Relaxed structures from a DFT study of the reaction Si-Si + H2O → Si-OH + H-Si of one molecule with one Si-Si bond in hydrogenated amorphous silicon, with 10% H (modelled as H12Si108)

They can include metastable forms, forms that only their symmetry keeps from distorting, and reference structures, such as a clean host or a free molecule. Many lattices were held, and may come from another functional. Learned potentials proposed many of the starting structures, and made any amorphous part.

A cell of the film with the gas or its products, at a minimum along the reaction's path (14 H, 1 O and 108 Si atoms), relaxed in r2SCAN+rVV10:
123
Lattice="12.8895 0.1706 -0.2173 0.1676 13.565 -0.2378 -0.2162 -0.2357 13.3633" pbc="T T T"
Si 12.365 2.087 -0.156
H 11.961 3.518 -0.242
H 6.406 4.017 -0.085
Si 4.003 8.97 0.097
Si 11.501 10.671 0.177
Si 4.729 13.147 0.186
Si 6.238 6.251 0.36
Si 8.528 5.332 0.543
H 11.115 7.158 0.604
Si 9.634 7.374 0.642
Si 0.871 11.099 0.664
H 11.252 13.469 1.018
Si 3.142 3.382 1.201
Si 7.23 9.923 1.188
Si 8.545 13.299 1.204
H 1.838 4.117 1.262
Si 6.537 12.114 1.315
Si 5.675 8.221 1.524
Si 7.099 1.761 1.725
Si 11.97 0.981 1.828
Si 4.804 4.975 1.762
Si 2.731 10.014 1.798
Si 3.146 13.373 1.895
Si 0.926 12.857 2.16
Si 8.174 3.758 2.285
Si 9.099 9.043 2.264
Si 10.883 10.548 2.504
H 10.952 6.604 2.922
Si 3.375 1.858 2.987
Si 9.661 12.579 3.15
H 12.804 4.701 3.223
Si 3.553 6.176 3.276
Si 3.856 11.637 3.259
Si 2.506 8.212 3.361
Si 6.431 4.736 3.486
Si 5.988 12.555 3.526
Si 5.594 1.409 3.598
Si 10.691 1.042 3.742
Si 4.905 8.161 3.77
Si 9.352 2.881 4.096
Si 10.521 6.752 4.345
Si 8.631 8.152 4.372
Si 12.413 10.375 4.374
Si 0.659 12.282 4.457
Si 6.668 6.865 4.594
Si 7.963 12.011 4.705
Si 0.431 4.628 4.843
Si 2.746 4.716 5.014
Si 2.722 2.31 5.199
Si 5.923 3.196 5.18
Si 1.092 8.414 5.223
Si 10.098 4.694 5.325
Si 2.827 12.021 5.283
Si 12.148 0.701 5.452
Si 12.519 6.833 5.527
Si 7.914 2.193 5.813
Si 8.623 10.043 5.827
Si 0.499 2.555 5.965
H 11.249 4.206 6.149
Si 10.938 10.686 6.179
Si 7.569 0.052 6.632
Si 3.365 0.487 6.655
Si 6.782 6.309 6.854
Si 3.326 10.423 6.908
Si 11.361 12.934 6.865
Si 2.771 8.117 7.006
Si 5.322 4.503 7.134
Si 3.271 5.654 7.098
Si 8.848 5.267 7.157
Si 5.449 -0.016 7.674
Si 12.132 7.305 7.824
Si 8.383 3.135 7.86
Si 12.134 9.65 7.897
Si 7.366 10.103 7.871
Si 5.27 11.279 8.033
Si 9.418 13.349 8.036
Si 1.297 10.7 8.192
Si 0.826 2.899 8.282
Si 6.673 7.956 8.546
Si 0.338 12.779 8.53
Si 1.905 0.833 8.606
Si 10.204 6.274 8.726
Si 6.327 3.37 8.942
Si 2.162 4.712 9.043
Si 9.777 1.887 9.197
Si 8.954 11.319 9.245
Si 2.58 8.001 9.405
Si 11.88 2.982 9.58
Si 5.503 1.225 9.68
Si 0.823 6.519 9.676
Si 8.331 7.023 9.877
Si 11.115 10.466 9.863
Si 4.861 7.643 10.041
Si 2.211 10.117 10.222
Si 4.356 11.011 10.201
Si 7.288 4.975 10.41
Si 12.311 12.492 10.417
Si 3.256 0.983 10.565
Si 10.924 4.961 10.567
H 12.558 2.21 10.674
Si 3.401 4.538 11.197
Si 8.084 11.839 11.341
Si 6.944 0.466 11.433
Si 8.962 1.778 11.356
Si 5.366 5.831 11.413
Si 12.32 6.764 11.37
Si 3.401 12.586 11.547
Si 5.112 9.363 11.587
Si 11.073 8.893 11.665
H 5.989 3.467 11.775
Si 8.994 4.127 11.801
Si 10.799 0.413 11.946
Si 8.88 8.111 11.889
Si 1.297 11.548 11.872
H 2.456 5.35 12.038
Si 7.297 9.795 12.246
Si 3.519 2.47 12.364
O 6.456 3.145 12.575
H 0.168 6.282 12.848
Si 9.838 12.325 12.87
H 2.867 7.635 13.016
H 0.716 1.566 13.109
Si 5.531 1.305 13.159

A cell of the film after the reaction (14 H, 1 O and 108 Si atoms), relaxed in r2SCAN+rVV10:
123
Lattice="12.8895 0.1706 -0.2173 0.1676 13.565 -0.2378 -0.2162 -0.2357 13.3633" pbc="T T T"
Si 12.684 1.815 -0.239
H 10.953 4.023 0.062
Si 3.959 8.998 0.096
Si 11.461 10.652 0.18
Si 4.729 13.223 0.166
Si 6.146 6.193 0.31
Si 8.453 5.373 0.581
H 11.03 7.164 0.655
Si 9.554 7.417 0.688
Si 0.831 11.082 0.666
H 11.222 13.548 1.002
Si 3.141 3.362 1.182
H 1.838 4.093 1.206
Si 7.168 9.939 1.175
Si 8.526 13.335 1.178
Si 6.517 12.147 1.3
Si 5.637 8.199 1.485
Si 7.096 1.836 1.693
Si 11.988 1.016 1.818
Si 4.771 4.956 1.76
Si 2.692 10.016 1.813
Si 3.113 13.375 1.882
Si 0.89 12.836 2.173
Si 8.152 3.813 2.321
Si 9.03 9.089 2.291
Si 10.841 10.568 2.506
H 10.859 6.571 2.938
Si 3.34 1.854 2.981
Si 9.636 12.617 3.135
H 12.689 4.695 3.222
Si 3.497 6.167 3.25
Si 3.841 11.648 3.251
Si 2.447 8.204 3.356
Si 5.571 1.425 3.548
Si 6.398 4.778 3.485
Si 5.975 12.579 3.512
Si 10.68 1.08 3.725
Si 4.85 8.146 3.735
Si 9.318 2.897 4.127
Si 10.446 6.753 4.362
Si 8.579 8.179 4.393
Si 12.358 10.384 4.384
Si 0.635 12.272 4.47
Si 6.617 6.898 4.61
Si 7.945 12.032 4.705
Si 0.346 4.621 4.83
Si 2.66 4.719 4.979
Si 5.903 3.198 5.122
Si 2.685 2.314 5.195
Si 1.015 8.402 5.213
Si 2.811 12.031 5.28
Si 12.115 0.696 5.446
Si 10.042 4.705 5.373
Si 12.439 6.822 5.546
Si 7.871 2.207 5.843
Si 0.457 2.546 5.945
Si 8.581 10.059 5.853
H 11.197 4.224 6.194
Si 10.889 10.718 6.192
Si 7.539 0.056 6.641
Si 3.343 0.493 6.662
Si 6.711 6.308 6.866
Si 3.295 10.414 6.891
Si 11.315 12.972 6.885
Si 5.218 4.507 7.008
Si 2.706 8.125 6.962
Si 3.186 5.674 7.051
Si 8.772 5.264 7.191
Si 5.592 13.496 7.438
Si 12.002 7.3 7.849
Si 8.262 3.156 7.911
Si 12.074 9.647 7.889
Si 7.361 10.05 7.926
Si 5.249 11.225 8.034
Si 9.373 13.386 8.068
Si 1.252 10.698 8.162
Si 0.775 2.901 8.255
Si 0.323 12.785 8.518
Si 1.892 0.859 8.617
Si 6.663 7.876 8.638
Si 6.106 3.331 8.799
Si 10.095 6.207 8.829
Si 2.07 4.738 8.995
Si 9.693 1.942 9.252
Si 8.923 11.338 9.264
Si 2.509 8.033 9.35
Si 11.845 2.965 9.56
Si 0.756 6.554 9.649
Si 5.488 1.192 9.665
Si 11.071 10.447 9.858
Si 4.763 7.716 10.036
Si 8.187 6.785 10.06
Si 2.168 10.134 10.198
Si 4.301 11.045 10.192
Si 6.744 4.857 10.417
Si 12.312 12.433 10.393
Si 3.26 1.004 10.584
H 12.517 2.102 10.588
Si 10.961 4.933 10.63
Si 3.168 4.57 11.201
Si 7.001 0.56 11.44
Si 12.306 6.791 11.369
Si 8.065 11.881 11.358
Si 9.069 1.812 11.47
O 7.163 3.609 11.468
Si 5.025 5.926 11.457
Si 5.062 9.418 11.59
Si 3.36 12.61 11.554
Si 10.999 8.874 11.66
Si 10.864 0.358 11.915
Si 8.805 8.092 11.92
Si 1.28 11.524 11.877
H 2.067 5.14 12.045
Si 7.259 9.824 12.237
Si 3.611 2.551 12.337
H 6.857 3.719 12.383
Si 9.64 3.945 12.412
H 12.619 3.031 12.882
H 0.156 6.346 12.854
Si 9.844 12.326 12.868
H 2.808 7.686 12.988
H 0.934 0.798 13.141
Si 5.548 1.361 13.137

A cell of the film with the gas or its products, at a minimum along the reaction's path (14 H, 1 O and 108 Si atoms), relaxed in r2SCAN+rVV10:
123
Lattice="13.0923 -0.1068 0.4186 -0.1023 13.1515 -0.1951 0.4196 -0.1973 13.6696" pbc="T T T"
Si 6.39 7.094 0.102
H 3.518 3.277 0.301
Si 2.078 5.969 0.343
Si 9.185 2.626 0.435
H 6.923 0.455 0.476
Si 12.285 4.659 0.583
Si 4.515 8.489 0.613
Si 8.834 10.128 0.599
Si 4.991 10.788 0.58
Si 9.524 12.278 1.145
Si 3.585 4.341 1.349
Si 5.883 5.048 1.348
Si 11.36 2.662 1.38
Si 3.187 11.79 1.644
Si 0.165 6.271 1.693
Si 11.798 12.307 1.737
Si 6.832 10.579 1.838
Si 7.856 3.854 1.901
Si 12.996 10.151 1.891
Si 9.299 5.763 2.042
Si 7.823 7.523 1.989
Si 9.664 8.941 2.4
Si 11.908 8.143 2.539
Si 4.293 7.922 2.892
Si 8.029 12.191 2.899
Si 1.611 10.741 3.027
Si 3.31 0.636 3.134
Si 6.102 6.508 3.169
Si 2.808 3.025 3.288
Si 11.675 2.55 3.714
Si 5.796 9.502 3.703
Si 1.208 12.93 3.917
Si 0.785 5.965 3.966
Si 12.088 0.229 4.071
Si 7.776 2.941 4.089
Si 9.131 10.553 4.12
Si 0.592 3.606 4.221
O 11.981 10.574 4.29
Si 10.012 5.989 4.357
Si 7.33 0.674 4.515
Si 2.747 7.313 4.55
H 11.724 9.638 4.451
H 12.879 10.671 4.676
Si 5.017 0.145 4.808
Si 11.993 7.253 4.782
Si 9.903 3.704 4.875
Si 1.622 9.316 4.985
Si 7.63 9.148 5.183
Si 4.895 11.028 5.263
Si 10.574 12.021 5.292
Si 3.811 3.313 5.401
Si 6.173 3.817 5.547
Si 6.344 6.104 5.456
Si 8.488 7.095 5.88
Si 1.937 12.783 6.122
Si 8.739 0.07 6.311
Si 4.291 6.832 6.413
Si 2.864 10.668 6.376
Si 3.845 1.203 6.515
Si 12.662 8.726 6.572
Si 6.374 10.165 6.85
Si 12.889 3.324 6.939
Si 3.109 4.867 7.044
Si 10.521 3.517 7.109
Si 11.548 10.865 7.134
Si 8.917 1.915 7.719
Si 6.912 3.232 7.695
Si 7.865 11.686 7.703
Si 0.86 5.188 7.764
Si 13.185 12.435 7.891
Si 5.409 8.329 7.999
Si 9.188 7.886 8.129
Si 9.593 10.246 8.317
Si 13.028 1.546 8.446
Si 5.132 1.886 8.372
Si 12.992 7.21 8.404
Si 2.436 10.154 8.676
H 4.529 6.171 8.796
Si 3.586 3.518 8.915
H 7.448 12.508 8.868
Si 10.257 4.688 9.155
Si 7.211 7.234 9.252
H 5.272 11.997 9.285
H 5.448 0.912 9.446
Si 1.617 2.415 9.468
Si 6.774 4.909 9.495
Si 10.887 6.892 9.481
Si 1.04 11.855 9.468
Si 1.332 8.243 9.591
Si 4.266 9.26 9.761
Si 9.168 1.564 9.998
Si 0.726 4.477 10.14
Si 4.472 5.373 10.08
Si 11.509 1.539 10.216
H 7.075 10.767 10.385
Si 5.606 11.022 10.359
H 3.665 0.305 10.473
Si 8.551 3.848 10.565
Si 9.971 10.75 10.557
Si 2.207 0.546 10.685
Si 11.602 3.737 10.83
Si 3.303 7.388 10.794
Si 12.265 11.034 11.094
Si 9.371 -0.236 11.52
Si 7.322 7.879 11.607
H 6.266 8.932 11.77
Si 13.052 8.944 11.813
Si 11.114 7.528 11.906
Si 11.701 0.02 12.048
Si 9.331 9.041 12.087
Si 9.899 4.05 12.448
Si 1.469 4.441 12.385
Si 4.847 11.809 12.378
H 2.117 3.096 12.456
H 5.274 0.094 12.831
Si 1.911 0.529 12.97
Si 3.051 7.8 13.069
Si 2.631 11.55 13.141
Si 1.44 9.517 13.159
Si 10.88 5.789 13.606
Si 8.758 0.315 13.658
H 2.906 1.358 13.709
Si 12.797 0.619 14.027

A cell of the film with the gas or its products, at a minimum along the reaction's path (14 H, 1 O and 108 Si atoms), relaxed in r2SCAN+rVV10:
123
Lattice="13.0923 -0.1068 0.4186 -0.1023 13.1515 -0.1951 0.4196 -0.1973 13.6696" pbc="T T T"
H 3.457 3.375 0.28
H 6.924 0.508 0.425
Si 9.183 2.682 0.405
Si 2.019 6.084 0.423
Si 8.774 10.223 0.493
Si 12.253 4.789 0.649
Si 4.524 8.534 0.628
Si 4.936 10.841 0.617
Si 9.513 12.344 1.086
Si 5.856 5.083 1.323
Si 11.35 2.747 1.372
Si 3.548 4.407 1.356
Si 3.085 11.78 1.677
Si 11.78 12.426 1.653
Si 0.095 6.445 1.77
Si 12.936 10.313 1.756
Si 6.817 10.637 1.812
Si 7.832 3.886 1.868
Si 9.286 5.791 2.015
Si 7.788 7.532 1.959
Si 9.592 8.986 2.243
Si 11.848 8.366 2.43
Si 4.293 7.965 2.905
Si 8.072 12.207 2.876
Si 3.318 0.651 3.128
Si 1.411 10.802 3.052
Si 6.084 6.528 3.156
Si 2.82 3.038 3.271
Si 11.666 2.567 3.701
Si 5.842 9.527 3.691
Si 1.209 12.981 3.934
Si 12.134 0.245 4.01
Si 7.749 2.938 4.045
Si 0.739 6.011 4.001
Si 9.231 10.555 4.034
O 11.98 8.539 4.094
Si 0.613 3.632 4.157
Si 10.069 5.954 4.314
H 11.354 9.195 4.449
Si 7.34 0.673 4.484
Si 2.726 7.361 4.557
Si 5.03 0.148 4.802
Si 9.857 3.685 4.831
Si 1.573 9.361 4.934
Si 7.71 9.172 5.142
Si 10.644 12.052 5.216
Si 4.913 11.036 5.254
Si 3.817 3.34 5.393
Si 6.367 6.134 5.438
Si 6.178 3.843 5.519
Si 11.917 6.237 5.814
Si 8.535 7.095 5.834
Si 1.975 12.812 6.119
H 11.647 7.999 6.19
Si 8.79 0.071 6.257
Si 2.864 10.673 6.34
Si 4.313 6.881 6.394
Si 3.879 1.232 6.509
Si 12.819 8.895 6.76
Si 6.429 10.183 6.806
Si 12.902 3.455 6.895
Si 3.152 4.907 7.041
Si 10.531 3.592 7.068
Si 11.633 10.978 7.086
Si 8.972 1.935 7.668
Si 6.948 3.241 7.653
Si 7.912 11.706 7.662
Si 0.92 5.239 7.808
Si 13.222 12.549 7.876
Si 5.454 8.365 7.976
Si 9.239 7.92 8.081
Si 9.663 10.29 8.245
Si 13.072 1.67 8.406
Si 5.166 1.923 8.367
Si 13.059 7.246 8.475
Si 2.462 10.187 8.662
H 4.533 6.25 8.798
H 7.489 12.548 8.81
Si 3.636 3.572 8.916
Si 10.315 4.716 9.139
Si 7.257 7.268 9.208
H 5.324 12.07 9.306
H 5.491 0.955 9.443
Si 6.819 4.942 9.444
Si 1.064 11.903 9.44
Si 1.661 2.483 9.463
Si 10.924 6.927 9.462
Si 1.394 8.283 9.647
Si 4.317 9.316 9.741
Si 9.205 1.601 9.946
Si 4.52 5.436 10.071
Si 11.542 1.582 10.164
Si 0.77 4.523 10.188
H 7.115 10.833 10.396
Si 5.645 11.081 10.37
H 3.694 0.342 10.454
Si 8.591 3.883 10.523
Si 10.003 10.805 10.492
Si 2.236 0.593 10.656
Si 11.643 3.764 10.827
Si 3.363 7.457 10.824
Si 12.288 11.087 11.067
Si 9.396 -0.185 11.474
Si 7.331 7.905 11.568
H 6.269 8.953 11.728
Si 13.066 9.005 11.806
Si 11.118 7.588 11.882
Si 11.724 0.079 12.004
Si 9.329 9.097 12.01
Si 9.928 4.085 12.417
Si 4.879 11.87 12.392
H 2.067 3.185 12.534
Si 1.433 4.533 12.462
H 5.327 0.152 12.836
Si 1.931 0.613 12.941
Si 3.053 7.872 13.095
Si 1.472 9.624 13.114
Si 2.657 11.645 13.128
Si 8.757 0.38 13.604
Si 10.846 5.856 13.578
H 2.933 1.444 13.667
Si 6.794 6.928 13.741
Si 12.81 0.744 13.966

A cell of the film after the reaction (14 H, 1 O and 108 Si atoms), relaxed in r2SCAN+rVV10:
123
Lattice="13.0923 -0.1068 0.4186 -0.1023 13.1515 -0.1951 0.4196 -0.1973 13.6696" pbc="T T T"
H 3.447 3.351 0.29
H 6.911 0.505 0.431
Si 9.171 2.678 0.415
Si 2.017 6.056 0.405
Si 8.743 10.228 0.484
Si 12.245 4.767 0.625
Si 4.505 8.529 0.634
Si 4.911 10.837 0.63
Si 9.499 12.34 1.087
Si 5.84 5.074 1.331
Si 11.342 2.736 1.377
Si 3.536 4.387 1.362
Si 0.092 6.409 1.749
Si 3.056 11.77 1.695
Si 11.765 12.421 1.665
Si 12.93 10.311 1.768
Si 6.795 10.643 1.819
Si 7.823 3.883 1.881
Si 7.758 7.531 1.946
Si 9.26 5.798 2.018
Si 9.562 8.983 2.223
Si 11.824 8.341 2.33
Si 4.281 7.964 2.91
Si 8.061 12.206 2.878
Si 3.297 0.646 3.138
Si 1.395 10.779 3.085
Si 6.065 6.523 3.161
Si 2.794 3.034 3.284
Si 11.654 2.571 3.709
Si 5.825 9.528 3.697
Si 1.193 12.969 3.946
Si 12.117 0.241 4.024
Si 0.73 6.013 4.006
O 11.961 8.49 4.023
Si 9.221 10.544 4.028
Si 7.761 2.952 4.066
Si 0.586 3.636 4.19
Si 9.994 6.001 4.314
H 11.414 9.212 4.392
Si 7.345 0.679 4.495
Si 2.712 7.369 4.556
Si 5.026 0.153 4.805
Si 9.875 3.725 4.85
Si 1.557 9.355 4.99
Si 7.693 9.178 5.147
Si 10.638 12.024 5.225
Si 4.904 11.041 5.258
Si 3.801 3.335 5.399
Si 6.327 6.127 5.445
Si 6.163 3.836 5.527
Si 11.902 6.827 5.474
Si 8.48 7.098 5.851
Si 1.963 12.802 6.13
Si 8.786 0.049 6.266
Si 4.281 6.872 6.4
Si 2.868 10.671 6.356
Si 3.863 1.225 6.513
H 11.612 5.9 6.649
Si 12.725 8.723 6.674
Si 6.412 10.181 6.814
Si 12.901 3.377 6.927
Si 3.122 4.897 7.047
Si 11.625 10.856 7.044
Si 10.532 3.554 7.082
Si 8.961 1.919 7.671
Si 6.935 3.229 7.658
Si 7.902 11.69 7.673
Si 0.884 5.224 7.798
Si 13.199 12.464 7.869
Si 5.436 8.355 7.98
Si 9.22 7.902 8.094
Si 9.649 10.265 8.243
Si 13.056 1.586 8.415
Si 5.151 1.912 8.369
Si 13.059 7.253 8.508
Si 2.463 10.174 8.675
H 4.509 6.234 8.807
H 7.486 12.535 8.822
Si 3.614 3.554 8.915
Si 10.285 4.706 9.14
Si 7.236 7.25 9.213
H 5.32 12.059 9.321
H 5.472 0.942 9.446
Si 1.051 11.876 9.447
Si 1.645 2.442 9.454
Si 6.795 4.926 9.453
Si 10.912 6.913 9.478
Si 1.391 8.276 9.663
Si 4.314 9.305 9.757
Si 9.186 1.588 9.953
Si 4.496 5.417 10.078
Si 11.523 1.563 10.173
Si 0.749 4.488 10.161
H 7.109 10.829 10.422
Si 5.637 11.072 10.387
H 3.682 0.313 10.462
Si 8.567 3.868 10.53
Si 9.991 10.789 10.49
Si 2.224 0.566 10.658
Si 11.619 3.751 10.819
Si 3.357 7.445 10.836
Si 12.273 11.073 11.075
Si 9.382 -0.2 11.478
Si 7.313 7.891 11.568
H 6.254 8.941 11.732
Si 13.05 8.992 11.816
Si 11.101 7.577 11.892
Si 11.708 0.064 12.013
Si 9.309 9.085 12.01
Si 9.908 4.076 12.419
Si 1.425 4.519 12.432
Si 4.862 11.866 12.405
H 2.055 3.168 12.52
H 5.309 0.148 12.846
Si 1.915 0.602 12.942
Si 3.037 7.863 13.105
Si 1.457 9.616 13.121
Si 2.641 11.636 13.139
Si 8.743 0.377 13.607
Si 10.833 5.841 13.582
H 2.919 1.434 13.666
Si 6.766 6.916 13.737
Si 12.796 0.731 13.972

A cell of the film after the reaction (14 H, 1 O and 108 Si atoms), relaxed in r2SCAN+rVV10:
123
Lattice="12.8895 0.1706 -0.2173 0.1676 13.565 -0.2378 -0.2162 -0.2357 13.3633" pbc="T T T"
H 11.965 3.509 -0.166
Si 12.385 2.082 -0.118
Si 4.021 8.979 0.074
Si 4.839 13.198 0.123
Si 11.559 10.665 0.178
Si 6.23 6.187 0.347
Si 8.5 5.331 0.528
H 11.086 7.148 0.582
Si 9.607 7.382 0.616
Si 0.93 11.118 0.662
H 11.305 13.411 1.031
Si 3.3 3.327 1.098
Si 7.22 9.929 1.137
Si 8.646 13.289 1.165
H 1.922 3.887 1.279
Si 6.616 12.139 1.276
Si 5.692 8.19 1.481
Si 7.274 1.792 1.59
Si 11.987 0.942 1.84
Si 4.802 4.993 1.77
Si 2.772 10.006 1.801
Si 3.247 13.36 1.85
Si 9.089 9.087 2.219
Si 1.002 12.881 2.164
Si 8.217 3.78 2.258
Si 10.914 10.554 2.498
Si 3.796 1.81 2.789
H 11.061 6.874 2.87
Si 3.937 11.633 3.237
Si 9.725 12.609 3.15
Si 3.442 6.102 3.283
H 1.075 2.051 3.449
Si 2.515 8.204 3.376
Si 5.904 1.366 3.534
Si 6.465 4.752 3.461
Si 6.088 12.53 3.498
H 12.566 4.471 3.559
Si 4.888 8.062 3.728
Si 10.771 1.059 3.784
Si 9.389 2.896 4.064
Si 10.535 6.94 4.266
Si 8.605 8.243 4.334
O 1.26 1.845 4.379
Si 12.437 10.378 4.38
Si 0.7 12.275 4.455
Si 6.699 6.877 4.591
Si 8.038 12.031 4.707
Si 2.852 2.249 4.838
Si 2.63 4.633 5.045
Si 5.989 3.204 5.139
Si 0.298 4.526 5.123
Si 9.933 4.894 5.104
Si 1.098 8.403 5.241
Si 2.87 12.003 5.249
Si 12.216 0.668 5.512
Si 12.489 6.86 5.563
Si 7.974 2.225 5.805
H 11.213 4.611 5.783
Si 8.644 10.069 5.835
Si 10.957 10.668 6.187
Si 12.61 2.872 6.335
Si 7.603 0.081 6.614
Si 3.323 0.525 6.56
H 11.222 2.995 6.891
Si 6.789 6.307 6.851
Si 3.347 10.398 6.878
Si 11.355 12.909 6.863
Si 2.781 8.09 7.006
Si 5.338 4.479 7.105
Si 8.88 5.301 7.108
Si 3.273 5.608 7.086
Si 5.441 0.003 7.578
Si 8.46 3.166 7.845
Si 12.116 7.332 7.856
Si 12.145 9.662 7.914
Si 7.389 10.103 7.875
Si 5.29 11.289 7.974
Si 9.435 13.373 8.045
Si 1.312 10.702 8.161
Si 0.362 12.785 8.517
Si 1.965 0.824 8.603
Si 0.885 2.879 8.552
Si 6.683 7.943 8.556
Si 10.2 6.264 8.737
Si 6.373 3.347 8.897
Si 2.182 4.75 9.074
Si 9.842 1.913 9.209
Si 8.98 11.337 9.242
Si 2.602 8.001 9.41
Si 5.572 1.205 9.6
Si 0.821 6.54 9.687
Si 11.93 2.969 9.785
Si 8.301 6.948 9.901
Si 11.146 10.498 9.875
Si 4.882 7.627 10.056
Si 4.381 11.016 10.143
Si 2.235 10.132 10.188
Si 12.368 12.514 10.423
Si 3.365 0.968 10.535
Si 7.235 4.883 10.457
Si 10.912 4.973 10.605
H 12.456 2.221 10.968
Si 3.401 4.593 11.183
Si 8.113 11.852 11.332
Si 7.004 0.501 11.363
Si 9.006 1.781 11.353
Si 5.364 5.803 11.432
Si 12.32 6.778 11.386
Si 3.477 12.585 11.52
Si 5.123 9.381 11.554
Si 11.088 8.904 11.661
Si 8.975 4.107 11.829
Si 8.887 8.117 11.862
Si 1.363 11.56 11.866
Si 10.836 0.407 11.966
H 2.427 5.303 12.078
Si 7.306 9.806 12.204
Si 3.71 2.541 12.262
Si 9.89 12.285 12.843
H 0.166 6.298 12.866
H 2.862 7.672 12.972
Si 5.64 1.359 13.092
H 0.739 1.571 13.16

A cell of the film with the gas or its products, at a minimum along the reaction's path (14 H, 1 O and 108 Si atoms), relaxed in r2SCAN+rVV10:
123
Lattice="13.0923 -0.1068 0.4186 -0.1023 13.1515 -0.1951 0.4196 -0.1973 13.6696" pbc="T T T"
H 3.499 3.288 0.285
Si 2.081 5.989 0.332
H 6.933 0.436 0.437
Si 9.196 2.61 0.409
Si 8.84 10.128 0.534
Si 12.287 4.682 0.58
Si 4.523 8.496 0.609
Si 4.968 10.799 0.61
Si 9.533 12.273 1.103
Si 3.579 4.352 1.332
Si 5.877 5.041 1.307
Si 11.371 2.671 1.363
Si 0.165 6.332 1.661
Si 3.125 11.763 1.672
Si 11.792 12.333 1.704
Si 6.851 10.572 1.809
Si 7.837 3.827 1.856
Si 7.814 7.523 1.948
Si 12.952 10.204 1.897
Si 9.258 5.741 1.962
Si 9.694 8.911 2.305
Si 11.926 8.211 2.558
Si 4.314 7.92 2.885
Si 8.09 12.14 2.89
Si 3.321 0.638 3.122
Si 6.107 6.489 3.134
Si 1.489 10.794 3.079
Si 2.825 3.028 3.272
Si 11.685 2.541 3.698
Si 5.845 9.492 3.684
Si 0.752 6 3.932
Si 1.224 12.965 3.946
Si 12.142 0.218 4.03
Si 9.289 10.501 4.047
Si 7.798 2.922 4.055
Si 0.605 3.622 4.189
Si 10.008 5.986 4.216
Si 7.363 0.645 4.465
Si 2.732 7.341 4.522
Si 11.951 7.297 4.743
Si 5.048 0.131 4.786
Si 9.919 3.702 4.85
Si 1.618 9.358 4.943
Si 7.716 9.166 5.138
Si 4.927 11.014 5.242
Si 10.645 12.03 5.23
Si 3.829 3.307 5.387
Si 6.338 6.089 5.42
Si 6.195 3.798 5.516
Si 8.477 7.077 5.805
Si 1.989 12.79 6.128
Si 8.771 -0.003 6.252
Si 4.291 6.837 6.378
Si 2.893 10.661 6.352
Si 3.891 1.2 6.501
Si 12.691 8.78 6.46
O 11.459 6.133 6.644
H 11.841 5.228 6.671
H 10.504 6.046 6.836
Si 6.42 10.139 6.806
Si 12.96 3.289 6.929
Si 3.138 4.863 7.035
Si 11.648 10.869 7.015
Si 10.536 3.38 7.101
Si 0.141 12.541 7.455
Si 8.918 1.824 7.695
Si 6.946 3.208 7.659
Si 7.915 11.635 7.668
Si 0.907 5.218 7.787
Si 5.44 8.313 7.961
Si 9.213 7.882 8.109
Si 9.687 10.236 8.233
Si 5.164 1.883 8.363
Si 13.033 7.265 8.377
Si 13.072 1.532 8.451
Si 2.476 10.157 8.661
H 4.536 6.187 8.789
H 7.507 12.485 8.816
Si 3.625 3.523 8.907
Si 10.292 4.629 9.149
Si 7.234 7.222 9.216
H 5.33 12.026 9.306
H 5.49 0.913 9.438
Si 1.658 2.417 9.464
Si 6.807 4.894 9.46
Si 10.929 6.865 9.471
Si 1.074 11.851 9.456
Si 1.369 8.251 9.593
Si 4.32 9.27 9.729
Si 9.189 1.532 9.975
Si 0.754 4.473 10.139
Si 4.504 5.387 10.071
Si 11.528 1.511 10.197
H 7.118 10.795 10.409
Si 5.646 11.032 10.367
H 3.697 0.297 10.468
Si 8.569 3.816 10.54
Si 10.021 10.734 10.491
Si 2.239 0.543 10.677
Si 11.637 3.701 10.829
Si 3.341 7.42 10.794
Si 12.301 11.02 11.076
Si 9.298 12.886 11.294
Si 7.336 7.87 11.571
H 6.284 8.927 11.73
Si 13.071 8.933 11.814
Si 11.128 7.513 11.876
Si 11.725 -0.001 12.028
Si 9.351 9.033 12.025
Si 9.918 4.022 12.42
Si 1.473 4.45 12.387
Si 4.856 11.802 12.387
H 2.111 3.101 12.466
H 5.275 0.092 12.827
Si 1.935 0.537 12.961
Si 3.056 7.825 13.073
Si 2.639 11.555 13.144
Si 1.431 9.535 13.184
Si 8.767 0.302 13.619
Si 10.877 5.777 13.565
H 2.928 1.366 13.702
Si 6.802 6.898 13.737
Si 12.817 0.639 13.995
